Relaxed structures: P63/mmc Hf(10-11) on C2/c Cu6Sn5(110)

7 cells of Hf(10-11) on 2 of Cu6Sn5(110), with [4-51-3] along [001]; the film is strained by +0.5% and −0.3% in the plane and +0.0% along its normal. The learned potential PET-MAD placed the film on the substrate, for up to three pairs of terminations. DFT then relaxed up to 6 Å on each side of the interface, with the rest of the substrate held and the rest of the film rigid, and the same atoms of each slab alone.

The interface (Cu48Hf70Sn40), relaxed in r2SCAN+rVV10:
158
Lattice="1.2248 9.7472 0 -13.1201 0 0 0 0 35.84" pbc="T T F"
Sn -11.465 4.542 6.612
Sn -4.905 4.542 6.612
Sn -8.296 3.844 7.009
Sn -1.736 3.844 7.009
Sn -10.366 0.705 7.505
Sn -3.806 0.705 7.505
Cu -11.816 7.016 7.519
Cu -5.256 7.016 7.519
Cu -12.591 2.311 7.576
Cu -6.031 2.311 7.576
Sn -5.499 9.491 8.229
Sn 1.061 9.491 8.229
Sn -7.651 6.553 8.326
Sn -1.091 6.553 8.326
Cu -9.81 8.087 8.619
Cu -3.249 8.087 8.619
Cu -10.444 3.14 8.696
Cu -3.884 3.14 8.696
Cu -8.219 1.822 8.765
Cu -1.659 1.822 8.765
Sn -10.869 5.656 9.451
Sn -4.309 5.656 9.451
Cu -7.859 9.215 9.68
Cu -1.299 9.215 9.68
Cu -8.502 4.327 9.778
Cu -1.942 4.327 9.778
Sn -12.731 3.032 10.129
Sn -6.171 3.032 10.129
Cu -8.824 6.902 10.717
Cu -2.264 6.902 10.717
Cu -7.239 0.634 10.902
Cu -0.679 0.634 10.902
Sn -9.623 1.972 10.946
Sn -3.063 1.972 10.946
Cu -6.614 5.581 10.855
Cu -0.054 5.581 10.855
Sn -10.274 9.098 11.072
Sn -3.714 9.098 11.072
Cu -11.091 6.54 11.982
Cu -4.531 6.54 11.982
Sn -6.747 8.043 11.953
Sn -0.187 8.043 11.953
Cu -11.9 1.691 12.279
Cu -5.34 1.691 12.279
Sn -8.845 4.884 12.417
Sn -2.285 4.884 12.417
Sn -12.219 4.285 13.024
Sn -5.715 4.438 13.145
Cu -9.119 7.492 13.219
Cu -2.577 7.53 13.234
Sn -1.204 1.241 13.49
Sn -7.707 1.27 13.451
Cu -9.965 2.742 13.511
Cu -3.457 2.797 13.562
Sn -10.664 0.231 14.245
Sn -4.136 0.202 14.224
Sn -11.423 7.097 14.543
Cu -7.183 8.593 14.47
Cu -1.364 3.761 14.618
Sn -4.875 7.174 14.607
Cu -0.648 8.575 14.554
Cu -7.939 3.74 14.717
Cu -5.697 2.408 14.759
Cu -12.36 2.245 14.905
Cu -11.645 9.549 15.406
Cu -6.504 0.107 15.548
Cu 0.576 4.984 15.578
Sn -1.806 6.292 15.56
Sn -8.326 6.385 15.572
Cu -6.049 4.933 15.883
Sn -10.306 3.516 15.961
Sn -3.692 3.663 16.189
Cu -4.515 1.213 16.67
Cu 0.27 7.295 16.91
Sn -7.551 9.37 16.925
Sn -1.607 0.029 17.067
Cu -3.991 5.992 17.146
Cu -6.113 7.179 17.059
Sn -6.83 2.596 17.166
Sn -0.56 3.329 17.166
Cu -10.926 5.724 17.239
Cu -12.064 1.154 17.399
Sn -10.236 8.218 17.386
Sn -3.918 8.69 17.421
Cu -9.281 1.984 17.684
Cu -8.555 4.781 17.658
Cu -2.72 2.123 17.974
Cu -1.975 6.987 18.209
Hf -5.851 4.89 18.896
Hf -11.247 3.333 18.968
Hf 0.1 5.784 19.242
Hf -4.848 2.196 19.408
Hf -2.768 4.528 19.417
Hf -7.505 7.366 19.351
Hf -7.165 0.248 19.529
Hf -10.316 0.421 19.485
Hf -1.853 9.374 19.501
Hf -0.813 1.811 19.715
Hf -10.032 5.889 19.796
Hf -4.411 7.248 19.791
Hf -11.863 8.675 19.758
Hf -8.35 3.214 19.868
Hf -1.9 6.832 21.503
Hf -0.503 4.046 21.722
Hf -12.019 1.125 21.829
Hf -7.726 5.454 21.799
Hf -9.308 8.175 21.765
Hf -3.574 9.537 21.782
Hf -6.27 2.494 21.859
Hf -3.156 2.413 22.034
Hf -4.58 5.168 21.96
Hf -10.494 3.849 22.06
Hf -12.007 6.645 22.115
Hf -6.233 8.083 22.108
Hf -8.963 1.057 22.15
Hf -0.421 9.471 22.166
Hf -6.642 0.548 24.141
Hf -0.844 1.94 24.141
Hf -8.166 3.333 24.141
Hf -2.368 4.725 24.141
Hf -9.691 6.118 24.141
Hf -3.893 7.51 24.141
Hf -11.215 8.903 24.141
Hf -3.553 0.438 24.541
Hf -10.875 1.831 24.541
Hf -5.077 3.223 24.541
Hf -12.4 4.616 24.541
Hf -6.602 6.008 24.541
Hf -0.804 7.401 24.541
Hf -8.126 8.793 24.541
Hf -8.548 1.308 26.556
Hf -2.75 2.701 26.556
Hf -10.073 4.093 26.556
Hf -4.275 5.486 26.556
Hf -11.597 6.878 26.556
Hf -5.799 8.271 26.556
Hf -0.001 9.663 26.556
Hf -5.463 1.188 27.029
Hf -12.785 2.581 27.029
Hf -6.987 3.973 27.029
Hf -1.19 5.366 27.029
Hf -8.512 6.758 27.029
Hf -2.714 8.151 27.029
Hf -10.036 9.543 27.029
Hf -3.056 0.712 28.911
Hf -10.379 2.104 28.911
Hf -4.581 3.497 28.911
Hf -11.903 4.889 28.911
Hf -6.105 6.282 28.911
Hf -0.307 7.674 28.911
Hf -7.629 9.067 28.911
Hf -0.021 0.564 29.275
Hf -7.343 1.956 29.275
Hf -1.546 3.349 29.275
Hf -8.868 4.741 29.275
Hf -3.07 6.134 29.275
Hf -10.392 7.526 29.275
Hf -4.594 8.919 29.275

The strained slab of P63/mmc Hf(10-11) alone (Hf70), relaxed in r2SCAN+rVV10:
70
Lattice="1.2248 9.7472 0 -13.1201 0 0 0 0 23.04" pbc="T T F"
Hf -10.114 0.438 6.57
Hf -4.316 1.83 6.57
Hf -11.638 3.223 6.57
Hf -5.84 4.615 6.57
Hf -0.042 6.007 6.57
Hf -7.365 7.4 6.57
Hf -1.567 8.792 6.57
Hf -7.074 0.293 6.964
Hf -1.276 1.686 6.963
Hf -8.598 3.078 6.963
Hf -2.801 4.471 6.964
Hf -10.123 5.863 6.963
Hf -4.325 7.256 6.963
Hf -11.647 8.648 6.964
Hf -12.002 1.207 8.878
Hf -6.205 2.599 8.878
Hf -0.407 3.992 8.878
Hf -7.729 5.384 8.878
Hf -1.931 6.777 8.878
Hf -9.253 8.169 8.878
Hf -3.455 9.562 8.878
Hf -8.924 1.087 9.284
Hf -3.126 2.48 9.284
Hf -10.448 3.872 9.284
Hf -4.651 5.265 9.284
Hf -11.973 6.657 9.284
Hf -6.175 8.05 9.284
Hf -0.377 9.442 9.284
Hf -6.645 0.535 11.316
Hf -0.848 1.927 11.316
Hf -8.17 3.32 11.316
Hf -2.372 4.712 11.316
Hf -9.694 6.105 11.316
Hf -3.896 7.497 11.316
Hf -11.218 8.89 11.316
Hf -3.557 0.425 11.716
Hf -10.879 1.818 11.716
Hf -5.081 3.21 11.716
Hf -12.403 4.603 11.716
Hf -6.605 5.995 11.716
Hf -0.807 7.388 11.716
Hf -8.13 8.78 11.716
Hf -8.552 1.296 13.732
Hf -2.754 2.688 13.732
Hf -10.076 4.08 13.732
Hf -4.278 5.473 13.732
Hf -11.6 6.865 13.732
Hf -5.803 8.258 13.732
Hf -0.005 9.65 13.732
Hf -5.466 1.175 14.205
Hf -12.789 2.568 14.205
Hf -6.991 3.96 14.205
Hf -1.193 5.353 14.205
Hf -8.515 6.745 14.205
Hf -2.717 8.138 14.205
Hf -10.04 9.53 14.205
Hf -3.06 0.699 16.087
Hf -10.382 2.091 16.087
Hf -4.584 3.484 16.087
Hf -11.906 4.876 16.087
Hf -6.108 6.269 16.087
Hf -0.311 7.661 16.087
Hf -7.633 9.054 16.087
Hf -0.025 0.551 16.451
Hf -7.347 1.943 16.451
Hf -1.549 3.336 16.451
Hf -8.871 4.728 16.451
Hf -3.073 6.121 16.451
Hf -10.396 7.513 16.451
Hf -4.598 8.906 16.451

The interface (Cu48Hf70Sn40), relaxed in r2SCAN+rVV10:
158
Lattice="1.2248 9.7472 0 -13.1201 0 0 0 0 35.84" pbc="T T F"
Cu -8.027 1.294 6.648
Cu -1.467 1.294 6.648
Sn -11.456 4.535 6.704
Sn -4.896 4.535 6.704
Sn -8.319 3.888 7.081
Sn -1.758 3.888 7.081
Sn -10.35 0.675 7.563
Sn -3.79 0.675 7.563
Cu -12.538 2.291 7.632
Cu -5.978 2.291 7.632
Cu -11.776 6.986 7.602
Cu -5.216 6.986 7.602
Sn -5.511 9.449 8.306
Sn 1.049 9.449 8.306
Sn -7.627 6.593 8.413
Sn -1.067 6.593 8.413
Cu -9.807 8.097 8.73
Cu -3.247 8.097 8.73
Cu -10.428 3.119 8.791
Cu -3.868 3.119 8.791
Cu -8.18 1.876 9.015
Cu -1.62 1.876 9.015
Sn -10.857 5.643 9.558
Sn -4.296 5.643 9.558
Cu -7.892 9.258 9.815
Cu -1.332 9.258 9.815
Cu -8.482 4.334 9.868
Cu -1.922 4.334 9.868
Sn -12.688 3.04 10.224
Sn -6.128 3.04 10.224
Cu -8.814 6.889 10.809
Cu -2.254 6.889 10.809
Cu -6.604 5.586 10.942
Cu -0.044 5.586 10.942
Cu -7.203 0.614 10.991
Cu -0.643 0.614 10.991
Sn -9.635 1.982 11.091
Sn -3.075 1.982 11.091
Sn -10.259 9.072 11.231
Sn -3.699 9.072 11.231
Cu -11.091 6.54 12.09
Cu -4.531 6.54 12.09
Sn -6.747 8.043 12.061
Sn -0.187 8.043 12.061
Cu -11.9 1.691 12.387
Cu -5.34 1.691 12.387
Sn -8.845 4.884 12.525
Sn -2.285 4.884 12.525
Sn -12.194 4.283 13.187
Sn -5.705 4.415 13.201
Cu -9.167 7.541 13.285
Cu -2.559 7.519 13.312
Sn -7.752 1.255 13.525
Sn -1.129 1.268 13.625
Cu -3.418 2.811 13.702
Cu -10.008 2.735 13.768
Sn -4.113 0.202 14.22
Sn -10.756 0.201 14.384
Cu -7.188 8.543 14.573
Cu -0.644 8.618 14.619
Sn -11.481 7.07 14.739
Sn -4.838 7.135 14.678
Cu -5.7 2.416 14.801
Cu -1.312 3.758 14.755
Cu -7.979 3.664 14.883
Cu -12.266 2.288 15.142
Cu -6.46 0.067 15.52
Sn -8.39 6.278 15.454
Sn -1.662 6.308 15.537
Cu -11.748 9.562 15.669
Cu -12.377 4.866 15.806
Cu -5.988 4.801 15.916
Sn -3.61 3.58 16.479
Cu -4.489 1.176 16.613
Sn -9.981 2.716 16.613
Cu -6.245 7.012 16.956
Sn -7.414 9.462 16.964
Sn -1.947 0.604 17.072
Cu -4.071 5.998 17.128
Cu 0.084 7.833 17.087
Sn -6.827 2.469 17.178
Cu -10.479 5.301 17.252
Sn -0.695 3.462 17.358
Sn -10.192 8.025 17.404
Sn -3.92 8.67 17.459
Cu -12.329 1.159 17.654
Cu -7.97 5.134 17.743
Cu -2.018 6.76 18.049
Hf -5.614 4.672 19.046
Hf 0.283 6.021 19.128
Hf -4.048 1.865 19.227
Hf -11.385 3.37 19.201
Hf -10.076 0.599 19.278
Hf -7.24 7.506 19.351
Hf -1.39 8.838 19.465
Hf -6.837 0.414 19.597
Hf -2.6 4.573 19.585
Hf -8.387 3.222 19.683
Hf -0.978 1.767 19.797
Hf -9.867 5.987 19.777
Hf -4.219 7.26 19.834
Hf -11.529 8.813 19.787
Hf -5.999 2.655 21.643
Hf -11.777 1.302 21.738
Hf -0.196 4.095 21.68
Hf -7.483 5.493 21.673
Hf -1.724 6.826 21.656
Hf -9.064 8.267 21.708
Hf -3.279 9.639 21.708
Hf -4.435 5.294 22.049
Hf -8.707 1.169 22.052
Hf -2.93 2.563 22.073
Hf -10.227 3.977 22.072
Hf -11.803 6.748 22.073
Hf -5.992 8.178 22.116
Hf -0.19 9.532 22.163
Hf -6.401 0.65 24.099
Hf -0.603 2.043 24.099
Hf -7.925 3.435 24.099
Hf -2.127 4.828 24.099
Hf -9.449 6.22 24.099
Hf -3.651 7.613 24.099
Hf -10.974 9.005 24.099
Hf -3.312 0.541 24.499
Hf -10.634 1.933 24.499
Hf -4.836 3.326 24.499
Hf -12.158 4.718 24.499
Hf -6.361 6.111 24.499
Hf -0.563 7.503 24.499
Hf -7.885 8.896 24.499
Hf -0.985 0.019 26.515
Hf -8.307 1.411 26.515
Hf -2.509 2.804 26.515
Hf -9.831 4.196 26.515
Hf -4.033 5.588 26.515
Hf -11.356 6.981 26.515
Hf -5.558 8.373 26.515
Hf -5.222 1.291 26.988
Hf -12.544 2.683 26.988
Hf -6.746 4.076 26.988
Hf -0.948 5.468 26.988
Hf -8.27 6.861 26.988
Hf -2.473 8.253 26.988
Hf -9.795 9.646 26.988
Hf -2.815 0.815 28.87
Hf -10.137 2.207 28.87
Hf -4.339 3.599 28.87
Hf -11.662 4.992 28.87
Hf -5.864 6.384 28.87
Hf -0.066 7.777 28.87
Hf -7.388 9.169 28.87
Hf -12.9 0.666 29.233
Hf -7.102 2.059 29.233
Hf -1.304 3.452 29.233
Hf -8.627 4.844 29.233
Hf -2.829 6.236 29.233
Hf -10.151 7.629 29.233
Hf -4.353 9.021 29.233

The interface (Cu48Hf70Sn40), relaxed in r2SCAN+rVV10:
158
Lattice="1.2248 9.7472 0 -13.1201 0 0 0 0 35.84" pbc="T T F"
Sn -12.772 0.147 6.561
Sn -6.212 0.147 6.561
Cu -7.968 6.567 6.706
Cu -1.408 6.567 6.706
Cu -8.423 1.496 6.772
Cu -1.863 1.496 6.772
Sn -10.339 6.023 7.332
Sn -3.779 6.023 7.332
Sn -8.22 8.961 7.301
Sn -1.66 8.961 7.301
Cu -5.893 7.618 7.628
Cu 0.667 7.618 7.628
Cu -6.405 2.56 7.703
Cu 0.156 2.56 7.703
Cu -10.747 1.409 7.77
Cu -4.187 1.409 7.77
Sn -6.81 5.062 8.314
Sn -0.25 5.062 8.314
Cu -11.069 3.784 8.749
Cu -4.509 3.784 8.749
Cu -10.469 8.658 8.777
Cu -3.909 8.658 8.777
Sn -8.726 2.57 9.071
Sn -2.166 2.57 9.071
Cu -11.406 6.381 9.72
Cu -4.846 6.381 9.72
Cu -9.173 5.075 9.803
Cu -2.613 5.075 9.803
Cu -9.783 0.122 9.925
Cu -3.223 0.122 9.925
Sn -12.157 1.404 9.955
Sn -5.597 1.404 9.955
Sn -6.299 8.568 10.121
Sn 0.261 8.568 10.121
Cu -7.074 6 10.902
Cu -0.514 6 10.902
Sn -9.301 7.501 10.938
Sn -2.741 7.501 10.938
Cu -7.914 1.222 11.251
Cu -1.354 1.222 11.251
Sn -11.414 4.382 11.407
Sn -4.854 4.382 11.407
Sn -8.187 3.86 12.043
Sn -1.627 3.86 12.043
Cu -11.692 7.053 12.181
Cu -5.132 7.053 12.181
Sn -10.285 0.714 12.549
Cu -12.526 2.214 12.528
Cu -5.962 2.2 12.473
Sn -3.695 0.722 12.556
Sn -7.393 6.785 13.366
Sn -0.883 6.871 13.37
Sn -5.567 9.442 13.404
Sn 0.996 9.482 13.449
Cu -3.86 3.197 13.541
Cu -3.268 8.164 13.493
Cu -9.828 8.134 13.562
Cu -10.451 3.183 13.715
Cu -8.268 1.849 13.885
Cu -1.74 1.868 13.957
Sn -4.247 5.707 14.212
Sn -10.851 5.745 14.361
Cu -8.445 4.346 14.604
Cu -1.966 4.32 14.678
Cu -7.943 9.281 14.804
Cu -1.407 9.305 14.841
Sn -6.052 2.864 15.037
Sn -12.703 3.018 15.121
Cu -0.097 5.663 15.482
Cu -8.733 6.867 15.458
Cu -2.299 7.102 15.532
Cu -6.479 5.51 15.599
Cu -7.201 0.519 16.015
Cu -0.66 0.651 15.984
Sn -9.479 1.883 16.388
Sn -10.268 9.235 16.431
Cu -4.532 6.551 16.658
Sn -2.797 2.001 16.826
Sn -3.625 8.988 16.755
Sn -6.849 7.92 17.021
Sn -8.433 4.751 17.157
Sn -2.084 5.186 17.178
Sn -0.556 8.387 17.311
Cu -5.506 1.644 17.368
Cu -12.03 1.998 17.387
Sn -11.772 5.727 17.504
Sn -5.197 4.247 17.644
Cu -9.497 7.153 17.694
Hf -0.791 1.067 19.096
Hf -8.13 2.524 19.214
Hf -5.446 9.481 19.208
Hf -3.909 6.709 19.297
Hf -11.28 8.143 19.421
Hf -2.361 3.636 19.49
Hf -10.852 1.024 19.636
Hf -9.79 5.305 19.609
Hf -12.439 3.691 19.664
Hf -0.826 6.515 19.734
Hf -2.371 9.429 19.684
Hf -8.138 7.991 19.832
Hf -5.16 2.398 19.927
Hf -6.71 5.252 19.909
Hf -8.518 0.542 21.686
Hf -10.102 3.264 21.728
Hf -2.75 1.872 21.813
Hf -4.269 4.689 21.785
Hf -11.628 6.072 21.812
Hf -5.78 7.495 21.751
Hf -0.008 8.819 21.777
Hf -5.468 0.372 22.137
Hf -12.806 1.743 22.051
Hf -2.705 7.359 22.127
Hf -7.044 3.197 22.159
Hf -1.183 4.557 22.162
Hf -8.528 5.995 22.247
Hf -10.032 8.769 22.152
Hf -10.478 1.254 24.174
Hf -4.68 2.647 24.174
Hf -12.003 4.039 24.174
Hf -6.205 5.432 24.174
Hf -0.407 6.824 24.174
Hf -7.729 8.217 24.174
Hf -1.931 9.609 24.174
Hf -7.389 1.145 24.575
Hf -1.591 2.537 24.575
Hf -8.914 3.93 24.575
Hf -3.116 5.322 24.575
Hf -10.438 6.715 24.575
Hf -4.64 8.107 24.575
Hf 1.158 9.499 24.575
Hf -5.062 0.622 26.59
Hf -12.384 2.015 26.59
Hf -6.587 3.407 26.59
Hf -0.789 4.8 26.59
Hf -8.111 6.192 26.59
Hf -2.313 7.585 26.59
Hf -9.635 8.977 26.59
Hf -1.977 0.502 27.063
Hf -9.299 1.895 27.063
Hf -3.501 3.287 27.063
Hf -10.824 4.68 27.063
Hf -5.026 6.072 27.063
Hf 0.772 7.465 27.063
Hf -6.55 8.857 27.063
Hf -12.691 0.026 28.945
Hf -6.893 1.418 28.945
Hf -1.095 2.811 28.945
Hf -8.417 4.203 28.945
Hf -2.619 5.596 28.945
Hf -9.941 6.988 28.945
Hf -4.144 8.381 28.945
Hf -3.858 1.27 29.309
Hf -11.18 2.663 29.309
Hf -5.382 4.055 29.309
Hf 0.416 5.448 29.309
Hf -6.906 6.84 29.309
Hf -1.109 8.233 29.309
Hf -8.431 9.625 29.309
